Relaxed structures from a DFT study of one Ga atom on free-standing graphene with a six-atom hole (one ring) whose 6 rim atoms are replaced by O

They can include metastable forms and reference structures, such as a clean host or a free molecule. Learned potentials proposed many of the starting structures, and made any amorphous part.

A slab (C60GaO6, net moment 0.7 μB), relaxed in r2SCAN+rVV10:
67
Lattice="14.7285 0 0 -7.3642 12.7552 0 0 0 14" pbc="T T F"
C 3.649 0.703 0.021
C 6.123 0.709 0.021
C 8.601 0.709 0.02
C 11.073 0.703 0.02
O 2.436 1.408 0.021
C 4.887 1.408 0.021
C 7.362 1.42 0.021
C 9.838 1.409 0.02
O 12.29 1.408 0.02
O -0.003 2.816 0.021
C 2.428 2.813 0.021
C 4.896 2.83 0.022
C 7.362 2.833 0.022
C 9.828 2.831 0.021
C 12.295 2.816 0.02
C -1.221 3.514 0.021
C 1.217 3.512 0.021
C 3.66 3.533 0.022
C 6.126 3.54 0.022
C 8.599 3.54 0.021
C 11.065 3.532 0.021
C -1.228 4.939 0.021
C 1.225 4.939 0.021
C 3.673 4.952 0.022
C 6.131 4.965 0.022
C 8.593 4.965 0.022
C 11.052 4.954 0.021
C -2.452 5.66 0.021
C -0.001 5.658 0.02
C 2.448 5.66 0.021
C 4.908 5.67 0.022
C 7.363 5.682 0.022
C 9.817 5.67 0.021
C -2.456 7.089 0.021
C -0.002 7.077 0.02
C 2.452 7.088 0.02
C 4.912 7.099 0.021
C 7.362 7.101 0.022
C 9.813 7.099 0.021
C -3.691 7.806 0.021
C -1.233 7.795 0.02
C 1.23 7.795 0.02
C 3.687 7.806 0.021
C 6.136 7.819 0.021
C 8.589 7.821 0.021
C -3.703 9.227 0.021
C -1.238 9.22 0.02
C 1.235 9.22 0.02
C 3.699 9.226 0.02
C 6.14 9.245 0.021
C 8.586 9.244 0.021
C -4.933 9.944 0.021
C -2.467 9.93 0.021
C -0.002 9.927 0.02
C 2.464 9.929 0.02
C 4.932 9.942 0.02
O 7.362 9.947 0.021
C -0.002 11.34 0.02
O -4.931 11.35 0.021
C -2.478 11.352 0.021
C 2.473 11.352 0.02
O 4.928 11.352 0.02
C -3.713 12.059 0.021
C -1.24 12.051 0.02
C 1.237 12.051 0.02
C 3.708 12.061 0.02
Ga 7.301 12.649 0.02

A slab (C60GaO6, net moment 0.6 μB), relaxed in r2SCAN+rVV10:
67
Lattice="14.7285 0 0 -7.3642 12.7552 0 0 0 14" pbc="T T F"
C 3.651 0.69 0.016
C 6.125 0.696 0.016
C 8.602 0.696 0.018
C 11.075 0.69 0.02
O 2.438 1.396 0.019
C 4.888 1.395 0.018
C 7.364 1.407 0.02
C 9.839 1.397 0.021
O 12.292 1.395 0.022
O -0.001 2.804 0.017
C 2.43 2.8 0.018
C 4.898 2.818 0.022
C 7.364 2.82 0.025
C 9.83 2.818 0.025
C 12.297 2.804 0.021
C -1.219 3.502 0.017
C 1.219 3.499 0.016
C 3.662 3.52 0.02
C 6.127 3.527 0.025
C 8.6 3.528 0.027
C 11.067 3.52 0.023
C -1.227 4.926 0.014
C 1.227 4.926 0.014
C 3.674 4.939 0.02
C 11.053 4.941 0.021
C 6.133 4.952 0.027
C 8.595 4.952 0.028
C -2.45 5.647 0.015
C 0 5.645 0.011
C 2.45 5.647 0.015
C 4.91 5.657 0.024
C 7.364 5.669 0.028
C 9.819 5.658 0.024
C -2.454 7.076 0.012
C 0 7.065 0.008
C 2.454 7.075 0.013
C 4.914 7.086 0.023
C 7.364 7.088 0.027
C 9.815 7.087 0.021
C -3.689 7.793 0.014
C -1.231 7.782 0.007
C 1.231 7.782 0.008
C 3.689 7.793 0.017
C 6.138 7.806 0.025
C 8.591 7.808 0.024
C -3.701 9.214 0.012
C -1.236 9.207 0.005
C 1.236 9.207 0.007
C 3.7 9.213 0.016
C 6.141 9.232 0.023
C 8.588 9.232 0.021
C -4.931 9.931 0.016
C -2.466 9.917 0.007
C 0 9.914 0.006
C 2.466 9.917 0.011
C 4.933 9.929 0.019
O 7.364 9.934 0.024
O -4.929 11.338 0.015
C -2.477 11.339 0.009
C -0.001 11.327 0.009
C 2.475 11.339 0.013
O 4.93 11.339 0.019
C -3.712 12.047 0.013
C -1.239 12.038 0.01
C 1.239 12.038 0.013
C 3.709 12.048 0.017
Ga 7.287 12.618 0.031

A slab (C60GaO6, net moment 0.6 μB), relaxed in r2SCAN+rVV10:
67
Lattice="14.7285 0 0 -7.3642 12.7552 0 0 0 14" pbc="T T F"
C 3.651 0.7 7.014
C 6.124 0.707 7.003
C 8.602 0.707 6.987
C 11.075 0.701 6.982
O 2.436 1.406 7.018
C 4.888 1.407 7.011
C 7.363 1.418 6.996
C 9.839 1.407 6.983
O 12.291 1.407 6.985
O -0.002 2.814 7.009
C 2.429 2.813 7.019
C 4.897 2.829 7.014
C 7.363 2.831 6.998
C 9.829 2.829 6.987
C 12.295 2.814 6.992
C -1.221 3.513 7.002
C 1.218 3.511 7.016
C 3.661 3.531 7.019
C 6.126 3.538 7.008
C 8.599 3.538 6.992
C 11.066 3.531 6.989
C -1.228 4.937 7.006
C 1.225 4.938 7.016
C 3.674 4.951 7.017
C 6.131 4.963 7.007
C 8.594 4.963 6.995
C 11.052 4.952 6.994
C -2.451 5.658 7.001
C -0.001 5.656 7.012
C 2.449 5.658 7.016
C 4.909 5.669 7.011
C 7.363 5.68 6.999
C 9.817 5.669 6.994
C -2.455 7.087 7.004
C -0.001 7.076 7.009
C 2.453 7.087 7.009
C 4.913 7.098 7.004
C 7.363 7.099 6.997
C 9.814 7.098 6.997
C -3.69 7.804 7.002
C -1.232 7.793 7.007
C 1.231 7.793 7.006
C 3.688 7.805 7.002
C 6.137 7.818 6.998
C 8.59 7.818 6.996
C -3.703 9.225 7.005
C -1.237 9.218 7.005
C 1.236 9.218 6.998
C 3.7 9.225 6.992
C 6.141 9.244 6.993
C 8.585 9.242 6.997
C -4.933 9.941 7.003
C -2.467 9.928 7.006
C -0.001 9.925 6.999
C 2.465 9.928 6.99
C 4.932 9.943 6.988
O 7.364 9.944 6.993
O -4.93 11.349 7.008
C -2.477 11.349 7.006
C -0.001 11.338 6.995
C 2.474 11.35 6.984
O 4.927 11.35 6.982
C -1.24 12.049 7.001
C 1.238 12.049 6.987
C -3.712 12.057 7.01
C 3.71 12.058 6.981
Ga 7.377 12.701 7.006
